Relaxed crystal structures

NaPr2RuO6 (P21/c), relaxed in r2SCAN:
{"group": "P2_1/c", "cell": {"a": 5.54, "b": 5.942, "c": 9.632, "beta": 124.3}, "sites": [["Na", "2a", 0, 0, 0], ["Pr", "4e", 0.2283, 0.0708, 0.7477], ["Ru", "2d", 0.5, 0, 0.5], ["O", "4e", 0.1617, 0.1747, 0.4508], ["O", "4e", 0.2698, 0.7205, 0.4375], ["O", "4e", 0.3787, 0.0423, 0.2685]]}

NaPrMn2O6 (R32), relaxed in r2SCAN:
{"group": "R32", "cell": {"a": 5.305, "c": 12.835}, "sites": [["Na", "3a", 0, 0, 0], ["Pr", "3b", 0, 0, 0.5], ["Mn", "6c", 0, 0, 0.2501], ["O", "9d", 0.5558, 0, 0], ["O", "9e", 0.4523, 0, 0.5]]}

NaPrTc2O6 (R32), relaxed in r2SCAN:
{"group": "R32", "cell": {"a": 5.557, "c": 13.305}, "sites": [["Na", "3a", 0, 0, 0], ["Pr", "3b", 0, 0, 0.5], ["Tc", "6c", 0, 0, 0.2505], ["O", "9d", 0.5722, 0, 0], ["O", "9e", 0.4263, 0, 0.5]]}

Na2PrMn2As3 (I4/mmm), relaxed in r2SCAN:
{"group": "I4/mmm", "cell": {"a": 4.215, "c": 20.382}, "sites": [["Na", "4e", 0, 0, 0.3647], ["Pr", "2a", 0, 0, 0], ["Mn", "4d", 0, 0.5, 0.25], ["As", "2b", 0, 0, 0.5], ["As", "4e", 0, 0, 0.1764]]}

NaPrMn2O6 (I4/mmm), relaxed in r2SCAN:
{"group": "I4/mmm", "cell": {"a": 7.489, "c": 7.491}, "sites": [["Na", "2a", 0, 0, 0], ["Na", "2b", 0, 0, 0.5], ["Pr", "4c", 0, 0.5, 0], ["Mn", "8f", 0.25, 0.25, 0.25], ["O", "8h", 0.2243, 0.2243, 0], ["O", "16n", 0, 0.2593, 0.2735]]}

NaPrMn2Se4 (Imma), relaxed in r2SCAN:
{"group": "Imma", "cell": {"a": 8.288, "b": 8.02, "c": 11.304}, "sites": [["Mn", "4a", 0, 0, 0], ["Mn", "4c", 0.25, 0.25, 0.25], ["Na", "4b", 0, 0, 0.5], ["Pr", "4d", 0.25, 0.25, 0.75], ["Se", "8h", 0, 0.0151, 0.2449], ["Se", "8i", 0.2285, 0.25, 0.0111]]}

NaPrMn2O6 (Cmmm), relaxed in r2SCAN:
{"group": "Cmmm", "cell": {"a": 7.499, "b": 7.459, "c": 3.77}, "sites": [["Na", "2d", 0, 0, 0.5], ["Pr", "2c", 0.5, 0, 0.5], ["Mn", "4e", 0.25, 0.25, 0], ["O", "4f", 0.25, 0.25, 0.5], ["O", "4g", 0.2762, 0, 0], ["O", "4i", 0, 0.2437, 0]]}

NaPrFe2O5 (P212121), relaxed in r2SCAN:
{"group": "P2_12_12_1", "cell": {"a": 5.454, "b": 14.798, "c": 5.685}, "sites": [["Na", "4a", 0.4844, 0.116, 0.774], ["Pr", "4a", 0.5043, 0.8979, 0.719], ["Fe", "4a", -0.0007, 0.0028, 0.7362], ["Fe", "4a", 0.9487, 0.2508, 0.6776], ["O", "4a", 0.2482, 0.988, 0.9919], ["O", "4a", 0.7504, 0.0128, 0.4892], ["O", "4a", 0.0132, 0.1395, 0.8096], ["O", "4a", 0.9801, 0.8605, 0.6864], ["O", "4a", 0.606, 0.2536, 0.6194]]}

NaPrCr2O6 (Cmmm), relaxed in r2SCAN:
{"group": "Cmmm", "cell": {"a": 7.322, "b": 7.566, "c": 3.868}, "sites": [["Na", "2d", 0, 0, 0.5], ["Pr", "2c", 0.5, 0, 0.5], ["Cr", "4e", 0.25, 0.25, 0], ["O", "4f", 0.25, 0.25, 0.5], ["O", "4g", 0.2862, 0, 0], ["O", "4i", 0, 0.2292, 0]]}

NaPrMn2O6 (Imm2), relaxed in r2SCAN:
{"group": "Imm2", "cell": {"a": 5.277, "b": 7.429, "c": 5.319}, "sites": [["Na", "2a", 0, 0, 0], ["Pr", "2b", 0, 0.5, -0.0094], ["Mn", "4d", 0, 0.2499, 0.4948], ["O", "2a", 0, 0, 0.5599], ["O", "2b", 0, 0.5, 0.4376], ["O", "8e", 0.2475, 0.2173, 0.2413]]}
